Relaxed structures from a DFT study of trimethyl(pyrrolidino)silane adsorbed on amorphous SiO2 with 4.1 F per nm²

They can include metastable forms and reference structures, such as a clean host or a free molecule. Learned potentials proposed many of the starting structures, and made any amorphous part.

A slab (C7F6H23NO54Si30), relaxed in r2SCAN+rVV10 with the first 34 atoms held:
121
Lattice="12.0481 0 0 -0.1842 12.0409 0 0 0 34" pbc="T T F"
H 6.495 8.504 5
H 1.397 2.37 5.221
H 5.891 4.253 5.189
H 11.44 11.547 5.236
O 0.269 11.591 5.618
O 0.771 2.226 5.933
O 8.161 3.645 6.092
H 10.633 4.226 6.212
Si 6.606 3.958 6.436
Si 6.571 8.685 6.449
Si 0.771 0.764 6.654
O 7.192 10.182 6.744
H 2.94 4.14 6.884
Si 9.444 3.98 7.027
O 5.941 2.668 7.147
O 7.549 7.546 7.092
O 5.076 8.57 7.086
O 2.237 0.405 7.21
O 6.488 5.182 7.481
O 9.145 0.083 7.704
O 11.695 0.874 7.784
O 9.067 5.368 7.81
O 3.884 10.753 7.875
O 9.703 2.679 7.951
Si 7.654 6.183 7.968
Si 7.948 10.878 8
Si 3.326 0.06 8.346
Si 10.2 1.178 8.301
Si 4.285 9.267 8.312
O 8.806 9.659 8.647
O 2.967 8.441 8.835
O 6.863 11.426 9.101
O 5.329 9.28 9.562
O 2.308 11.819 9.685
Si 3.016 4.301 8.328
O 3.024 5.896 8.472
O 4.472 1.162 8.659
Si 5.36 2.514 8.662
O 4.381 3.744 8.99
O 1.798 3.599 9.133
O 7.307 6.456 9.52
Si 2.849 7.026 9.581
O 6.534 2.62 9.79
O 10.35 1.105 9.902
Si 9.178 9.475 10.222
O 1.405 6.789 10.286
O 11.731 3.301 10.542
O 10.657 10.02 10.489
O 4.122 7.045 10.6
Si 1.301 3.325 10.653
O 9.003 7.96 10.741
Si 7.103 11.495 10.709
O 9.046 3.184 10.756
Si 10.463 2.377 10.908
Si 4.965 8.408 10.928
Si 7.615 2.441 10.982
Si 7.655 7.083 10.96
Si 1.991 0.296 11.125
O 7.963 0.868 11.055
O 8.145 10.346 11.1
O 1.947 1.927 11.189
O 0.308 11.817 11.332
O 6.403 7.962 11.52
O 1.729 4.578 11.62
O 5.853 11.363 11.736
Si 1.199 6.115 11.756
Si 11.41 10.608 11.789
O 3.991 9.29 11.867
O 7.962 5.925 12.039
O 0.23 9.354 12.319
O 2.731 11.635 12.256
O 10.745 1.837 12.393
O 11.735 6.081 12.369
O 7.111 2.802 12.485
O 1.933 7.209 12.719
O 10.372 11.256 12.869
Si 3.347 10.304 12.957
H 3.922 4.463 13.11
H 3.539 2.1 13.2
Si 1.133 8.492 13.35
Si 5.903 11.37 13.379
Si 10.299 0.714 13.452
F 9.27 4.226 13.495
Si 8.579 5.646 13.489
Si 7.408 1.91 13.822
O 8.779 1.056 13.852
Si 11.308 6.497 13.894
O 9.71 6.718 13.902
O 2.252 9.527 13.875
F 7.101 10.469 13.853
O 4.528 10.776 13.941
O 6.238 0.815 13.956
H 1.405 3.113 13.995
H 5.349 6.646 13.967
C 4.045 4.032 14.111
C 3.512 2.594 14.171
H 3.99 7.745 14.154
H 5.118 4.063 14.341
O 0.062 7.824 14.38
F 7.453 5.646 14.571
F 11.188 0.858 14.738
C 4.769 7.214 14.695
C 2.109 2.753 14.753
H 4.116 2 14.86
F 11.657 5.319 14.873
F 7.344 2.862 15.062
N 3.238 4.784 15.095
H 1.71 1.834 15.185
H 5.437 7.948 15.155
C 2.344 3.846 15.787
Si 3.99 6.083 15.964
H 1.427 4.346 16.1
H 1.828 7.276 16.309
H 6.058 4.864 16.635
H 2.809 3.4 16.684
C 2.668 6.975 16.938
C 5.294 5.449 17.151
H 3.075 7.876 17.406
H 2.271 6.345 17.738
H 5.801 6.271 17.663
H 4.847 4.811 17.918

A slab (C7F6H23NO54Si30), relaxed in r2SCAN+rVV10 with the first 34 atoms held:
121
Lattice="12.0481 0 0 -0.1842 12.0409 0 0 0 34" pbc="T T F"
H 6.495 8.504 5
H 1.397 2.37 5.221
H 5.891 4.253 5.189
H 11.44 11.547 5.236
O 0.269 11.591 5.618
O 0.771 2.226 5.933
O 8.161 3.645 6.092
H 10.633 4.226 6.212
Si 6.606 3.958 6.436
Si 6.571 8.685 6.449
Si 0.771 0.764 6.654
O 7.192 10.182 6.744
H 2.94 4.14 6.884
Si 9.444 3.98 7.027
O 5.941 2.668 7.147
O 7.549 7.546 7.092
O 5.076 8.57 7.086
O 2.237 0.405 7.21
O 6.488 5.182 7.481
O 9.145 0.083 7.704
O 11.695 0.874 7.784
O 9.067 5.368 7.81
O 3.884 10.753 7.875
O 9.703 2.679 7.951
Si 7.654 6.183 7.968
Si 7.948 10.878 8
Si 3.326 0.06 8.346
Si 10.2 1.178 8.301
Si 4.285 9.267 8.312
O 8.806 9.659 8.647
O 2.967 8.441 8.835
O 6.863 11.426 9.101
O 5.329 9.28 9.562
O 2.308 11.819 9.685
Si 3.017 4.297 8.328
O 3.019 5.892 8.469
O 4.472 1.162 8.659
Si 5.361 2.514 8.662
O 4.383 3.745 8.99
O 1.803 3.586 9.133
O 7.306 6.457 9.518
Si 2.84 7.024 9.576
O 6.54 2.618 9.782
O 10.354 1.099 9.902
Si 9.181 9.48 10.223
O 1.389 6.792 10.268
O 11.741 3.282 10.548
O 10.658 10.026 10.501
O 4.115 7.041 10.595
O 9.055 3.188 10.739
Si 1.31 3.317 10.655
O 9.004 7.963 10.736
Si 7.104 11.498 10.709
Si 10.464 2.371 10.908
Si 4.967 8.399 10.923
O 7.971 0.869 11.049
Si 7.625 2.444 10.969
Si 7.66 7.083 10.956
Si 2.002 0.293 11.133
O 8.139 10.344 11.1
O 1.966 1.925 11.202
O 0.318 11.815 11.355
O 6.401 7.95 11.522
O 1.718 4.588 11.604
Si 1.181 6.123 11.74
O 5.851 11.374 11.734
Si 11.404 10.615 11.807
O 4.007 9.272 11.882
O 7.979 5.927 12.031
O 2.747 11.625 12.258
O 10.716 1.845 12.404
O 11.728 6.08 12.375
O 0.207 9.36 12.362
O 7.132 2.813 12.469
O 1.929 7.219 12.688
H 3.944 4.756 12.752
O 10.351 11.268 12.869
H 4.375 3.057 12.952
Si 3.358 10.291 12.962
Si 1.136 8.483 13.36
Si 5.896 11.398 13.377
Si 10.267 0.721 13.462
C 4.315 4.02 13.467
Si 8.549 5.698 13.509
F 9.196 4.262 13.584
H 5.329 4.315 13.744
Si 7.385 1.932 13.816
O 6.19 0.855 13.937
O 8.745 1.061 13.865
H 1.066 3.346 13.863
Si 11.301 6.492 13.904
O 9.706 6.751 13.902
O 2.267 9.51 13.879
F 7.115 10.53 13.861
O 4.54 10.764 13.946
H 1.931 1.895 14.39
H 3.93 7.024 14.381
O 0.086 7.796 14.4
F 7.386 5.793 14.551
C 1.673 2.923 14.665
F 11.146 0.855 14.756
F 11.597 5.298 14.878
F 7.308 2.894 15.048
Si 3.234 3.897 14.988
C 3.937 6.535 15.361
N 2.858 5.526 15.462
H 4.93 6.081 15.485
H 1.039 2.868 15.553
H 4.468 1.988 15.999
H 2.96 8.282 16.193
C 4.191 2.994 16.326
H 1.179 6.284 16.533
C 3.675 7.516 16.504
H 5.115 3.519 16.578
C 2.12 5.753 16.72
H 4.584 8.021 16.832
H 3.602 2.889 17.241
H 1.861 4.807 17.208
C 3.044 6.621 17.567
H 3.812 6.002 18.042
H 2.516 7.173 18.346

A slab (C7F6H23NO54Si30), relaxed in r2SCAN+rVV10 with the first 34 atoms held:
121
Lattice="12.0481 0 0 -0.1842 12.0409 0 0 0 34" pbc="T T F"
H 6.495 8.504 5
H 1.397 2.37 5.221
H 5.891 4.253 5.189
H 11.44 11.547 5.236
O 0.269 11.591 5.618
O 0.771 2.226 5.933
O 8.161 3.645 6.092
H 10.633 4.226 6.212
Si 6.606 3.958 6.436
Si 6.571 8.685 6.449
Si 0.771 0.764 6.654
O 7.192 10.182 6.744
H 2.94 4.14 6.884
Si 9.444 3.98 7.027
O 5.941 2.668 7.147
O 7.549 7.546 7.092
O 5.076 8.57 7.086
O 2.237 0.405 7.21
O 6.488 5.182 7.481
O 9.145 0.083 7.704
O 11.695 0.874 7.784
O 9.067 5.368 7.81
O 3.884 10.753 7.875
O 9.703 2.679 7.951
Si 7.654 6.183 7.968
Si 7.948 10.878 8
Si 3.326 0.06 8.346
Si 10.2 1.178 8.301
Si 4.285 9.267 8.312
O 8.806 9.659 8.647
O 2.967 8.441 8.835
O 6.863 11.426 9.101
O 5.329 9.28 9.562
O 2.308 11.819 9.685
Si 3.014 4.296 8.329
O 3.005 5.89 8.477
O 4.471 1.164 8.66
Si 5.36 2.516 8.662
O 4.384 3.748 8.988
O 1.804 3.578 9.133
O 7.302 6.459 9.517
Si 2.837 7.027 9.581
O 6.538 2.621 9.785
O 10.35 1.096 9.902
Si 9.18 9.478 10.223
O 1.387 6.804 10.28
O 11.741 3.277 10.549
O 10.659 10.019 10.499
O 4.114 7.043 10.596
O 9.055 3.186 10.74
Si 1.31 3.315 10.657
O 9 7.962 10.738
Si 7.103 11.498 10.709
Si 10.463 2.367 10.909
Si 4.965 8.401 10.924
O 7.967 0.869 11.048
Si 7.625 2.445 10.971
Si 7.655 7.082 10.955
Si 1.999 0.295 11.131
O 8.142 10.347 11.1
O 1.972 1.927 11.208
O 0.309 11.831 11.335
O 6.399 7.952 11.523
O 1.711 4.589 11.604
Si 1.174 6.122 11.745
O 5.85 11.372 11.733
Si 11.415 10.617 11.794
O 4.003 9.274 11.882
O 7.969 5.92 12.025
O 0.253 9.375 12.325
O 2.732 11.619 12.262
O 10.717 1.837 12.403
O 11.716 6.083 12.372
O 7.137 2.811 12.473
O 1.923 7.203 12.711
H 3.943 4.883 12.815
H 4.352 3.17 12.914
O 10.369 11.258 12.871
Si 3.353 10.29 12.965
Si 1.138 8.489 13.354
Si 5.895 11.396 13.376
Si 10.275 0.71 13.46
C 4.325 4.106 13.479
Si 8.543 5.687 13.5
F 9.21 4.26 13.57
H 5.352 4.371 13.735
Si 7.395 1.923 13.816
O 6.195 0.852 13.936
O 8.749 1.041 13.857
H 1.095 3.427 13.924
Si 11.284 6.512 13.893
O 9.688 6.753 13.894
O 2.274 9.501 13.891
F 7.109 10.522 13.86
O 4.536 10.77 13.945
H 1.959 1.958 14.394
O 0.048 7.835 14.371
F 7.383 5.763 14.546
H 3.888 7.075 14.467
C 1.712 2.978 14.704
F 11.152 0.854 14.754
F 11.603 5.339 14.887
F 7.335 2.882 15.05
Si 3.29 3.928 15.027
C 3.978 6.583 15.443
H 4.995 6.178 15.5
H 1.095 2.899 15.602
N 2.94 5.537 15.576
H 4.548 1.979 15.928
C 4.263 2.963 16.308
H 3.868 8.604 16.298
H 1.573 7.755 16.413
H 5.181 3.484 16.59
C 3.729 7.565 16.6
H 1.198 5.378 16.764
C 2.222 5.747 16.838
C 2.302 7.253 17.052
H 3.674 2.804 17.215
H 4.424 7.36 17.417
H 2.704 5.232 17.687
H 2.108 7.546 18.085

A slab (C7F6H23NO54Si30), relaxed in r2SCAN+rVV10 with the first 34 atoms held:
121
Lattice="12.0481 0 0 -0.1842 12.0409 0 0 0 34" pbc="T T F"
H 6.495 8.504 5
H 1.397 2.37 5.221
H 5.891 4.253 5.189
H 11.44 11.547 5.236
O 0.269 11.591 5.618
O 0.771 2.226 5.933
O 8.161 3.645 6.092
H 10.633 4.226 6.212
Si 6.606 3.958 6.436
Si 6.571 8.685 6.449
Si 0.771 0.764 6.654
O 7.192 10.182 6.744
H 2.94 4.14 6.884
Si 9.444 3.98 7.027
O 5.941 2.668 7.147
O 7.549 7.546 7.092
O 5.076 8.57 7.086
O 2.237 0.405 7.21
O 6.488 5.182 7.481
O 9.145 0.083 7.704
O 11.695 0.874 7.784
O 9.067 5.368 7.81
O 3.884 10.753 7.875
O 9.703 2.679 7.951
Si 7.654 6.183 7.968
Si 7.948 10.878 8
Si 3.326 0.06 8.346
Si 10.2 1.178 8.301
Si 4.285 9.267 8.312
O 8.806 9.659 8.647
O 2.967 8.441 8.835
O 6.863 11.426 9.101
O 5.329 9.28 9.562
O 2.308 11.819 9.685
Si 3.014 4.295 8.329
O 3.012 5.891 8.458
O 4.471 1.163 8.659
Si 5.361 2.515 8.662
O 4.383 3.747 8.989
O 1.805 3.588 9.147
O 7.304 6.456 9.518
Si 2.852 7.02 9.57
O 6.538 2.622 9.784
O 10.349 1.101 9.903
Si 9.183 9.476 10.223
O 1.407 6.786 10.275
O 10.663 10.012 10.506
O 11.738 3.281 10.557
O 4.132 7.031 10.576
Si 1.308 3.31 10.667
O 9.003 7.959 10.735
Si 7.104 11.495 10.709
O 9.047 3.184 10.764
Si 10.46 2.369 10.916
Si 4.97 8.393 10.918
Si 7.612 2.443 10.981
Si 7.657 7.082 10.956
Si 2.001 0.284 11.135
O 7.961 0.869 11.052
O 8.148 10.348 11.099
O 1.96 1.917 11.212
O 0.317 11.809 11.352
O 6.406 7.959 11.521
O 1.721 4.574 11.63
Si 1.191 6.115 11.74
O 5.852 11.361 11.732
Si 11.411 10.603 11.809
O 3.996 9.252 11.875
O 7.964 5.926 12.034
O 11.726 6.093 12.347
O 2.745 11.601 12.252
O 10.723 1.831 12.406
O 0.233 9.354 12.354
O 7.094 2.802 12.477
O 1.936 7.191 12.715
O 10.362 11.255 12.878
H 3.834 5.009 13.016
Si 3.359 10.273 12.96
H 5.532 4.68 13.325
Si 1.144 8.473 13.365
Si 5.902 11.377 13.375
Si 10.26 0.709 13.46
Si 8.548 5.713 13.508
F 9.183 4.272 13.586
H 4.879 6.304 13.598
H 3.607 1.958 13.682
C 4.666 5.235 13.687
O 8.733 1.049 13.841
Si 7.368 1.917 13.823
Si 11.295 6.497 13.875
O 9.709 6.771 13.871
O 2.278 9.492 13.89
F 7.123 10.509 13.852
O 4.548 10.735 13.938
O 6.188 0.828 13.95
H 2.335 3.127 14.05
O 0.08 7.792 14.392
C 3.036 2.416 14.505
F 7.428 5.844 14.585
H 1.953 0.512 14.704
F 11.124 0.857 14.763
F 11.591 5.281 14.825
F 7.324 2.873 15.058
H 1.844 5.5 15.2
C 2.308 1.345 15.315
Si 4.207 4.772 15.442
N 3.931 3.068 15.467
H 1.44 1.781 15.816
H 2.848 6.83 15.783
H 4.105 0.29 15.883
C 2.667 5.754 15.869
C 3.361 0.942 16.345
H 6.402 4.583 16.619
C 3.996 2.283 16.708
C 5.488 5.162 16.741
H 5.753 6.221 16.714
H 2.326 5.558 16.888
H 5.029 2.172 17.05
H 2.946 0.426 17.212
H 3.429 2.757 17.525
H 5.079 4.953 17.733
